Relaxed point defects in YScS3 (Pnma)

Each is one defect in a periodic cell, named by the atoms that it adds and removes. Nearby atoms may have rearranged, and its site needn't be the most stable one. Unless it was free, the lattice is the bulk crystal's, which may come from another functional.

One interstitial H atom (HS36Sc12Y12, charge +1), loosely relaxed in r2SCAN:
61
Lattice="7.0051 0 -6.3857 0 -9.5253 0 -7.0051 0 -12.7715" pbc="T T T"
S 0.376 -2.382 -18.233
S -1.296 -8.859 -17.104
S -1.295 -5.436 -17.104
Y 0.653 -7.146 -16.298
Y -0.697 -2.38 -15.712
S -3.83 -7.146 -15.074
S 1.305 -4.073 -14.824
S 1.305 -0.677 -14.832
S -2.201 -4.107 -13.906
S -2.199 -0.657 -13.905
S -0.267 -7.142 -13.716
Y -4.205 -2.377 -13.108
Y 2.813 -2.373 -12.996
Sc 0.002 -4.759 -12.757
Sc 0.001 -0.004 -12.76
Y -2.781 -7.144 -12.583
S 0.333 -2.381 -11.844
S 2.21 -8.861 -11.632
S -4.787 -8.819 -11.634
S -4.788 -5.473 -11.624
S 2.207 -5.435 -11.622
S -1.325 -8.825 -10.7
S -1.323 -5.462 -10.696
S -3.12 -2.38 -10.581
S 3.847 -2.381 -10.484
Y 0.709 -7.148 -9.815
Sc -3.535 -4.638 -9.616
Sc -3.531 -0.119 -9.621
Sc 3.493 -4.741 -9.547
Sc 3.495 -0.023 -9.549
Y -0.676 -2.382 -9.301
H -2.678 -7.112 -9.23
S 3.18 -7.145 -8.68
S -3.841 -7.147 -8.511
S 1.29 -4.09 -8.439
S 1.288 -0.663 -8.446
S -2.214 -4.071 -7.542
S 4.8 -4.08 -7.498
S -2.211 -0.688 -7.541
S 4.801 -0.68 -7.495
S -0.401 -7.143 -7.298
Y 2.8 -2.376 -6.621
Sc -0.01 -4.757 -6.383
Sc -0.011 -0.006 -6.385
Y 4.202 -7.147 -6.141
Y -2.747 -7.147 -5.9
S 0.329 -2.382 -5.467
S 2.202 -8.853 -5.274
S 2.201 -5.441 -5.266
S -1.278 -8.881 -4.279
S -1.279 -5.412 -4.281
S 3.847 -2.382 -4.102
Y 0.708 -7.145 -3.441
Sc 3.502 -4.766 -3.21
Sc 3.502 -0.001 -3.211
Y -0.695 -2.382 -2.932
S 1.303 -4.091 -2.068
S 1.302 -0.666 -2.074
S -0.325 -7.143 -0.908
Sc 0.004 -4.755 -0.005
Sc 0.005 -0.007 -0.007

One interstitial H atom (HS36Sc12Y12, charge -1), loosely relaxed in r2SCAN:
61
Lattice="7.0051 0 -6.3857 0 -9.5253 0 -7.0051 0 -12.7715" pbc="T T T"
Sc 0.006 -4.825 -19.14
S 0.3 -2.382 -18.276
H 0.367 -7.624 -18.214
S -1.325 -5.527 -17.112
S -1.36 -8.985 -17.011
Y 0.71 -7.291 -16.267
Sc -3.498 -4.781 -15.935
Sc -3.531 -0.025 -15.915
Y -0.705 -2.33 -15.767
S -3.878 -7.154 -15.01
S 1.298 -4.055 -14.843
S 1.321 -0.673 -14.836
S -2.204 -4.041 -13.905
S -2.182 -0.673 -13.88
S -0.34 -7.145 -13.681
Y 2.808 -2.43 -13.013
Y -4.237 -2.308 -12.985
Sc -0.016 -4.759 -12.805
Sc 0.023 -0.001 -12.77
Sc -6.927 -9.231 -12.696
Y -2.777 -7.203 -12.501
S 0.354 -2.385 -11.842
S -4.594 -9.081 -11.69
S 2.215 -8.83 -11.637
S -4.785 -5.521 -11.632
S 2.209 -5.407 -11.643
S -1.246 -8.88 -10.675
S -1.288 -5.448 -10.714
S -3.136 -2.442 -10.475
S 3.863 -2.37 -10.485
Y 0.701 -7.127 -9.845
Sc 3.503 -9.51 -9.55
Sc -3.519 -4.814 -9.573
Sc 3.519 -4.744 -9.566
Sc -3.443 -0.051 -9.554
Y -0.687 -2.43 -9.318
S -3.817 -7.19 -8.654
S 3.121 -7.128 -8.649
S 1.293 -0.697 -8.45
S 1.307 -4.086 -8.425
S -2.207 -4.142 -7.507
S 4.794 -4.027 -7.514
S -2.186 -0.753 -7.495
S 4.793 -0.594 -7.476
S -0.33 -7.165 -7.298
Y 2.818 -2.327 -6.625
Sc 0.012 -4.77 -6.363
Sc -0.01 -0.034 -6.385
Y 4.165 -7.215 -6.114
Y -2.8 -7.12 -6.124
S 0.344 -2.401 -5.423
S 2.198 -8.915 -5.259
S 2.203 -5.481 -5.24
S -1.32 -8.864 -4.348
S -1.307 -5.46 -4.334
S 3.801 -2.413 -4.087
Y 0.699 -7.187 -3.51
Y -0.694 -2.331 -2.844
S 1.313 -4.045 -2.029
S 1.259 -0.603 -2.043
S -0.557 -7.058 -1.184
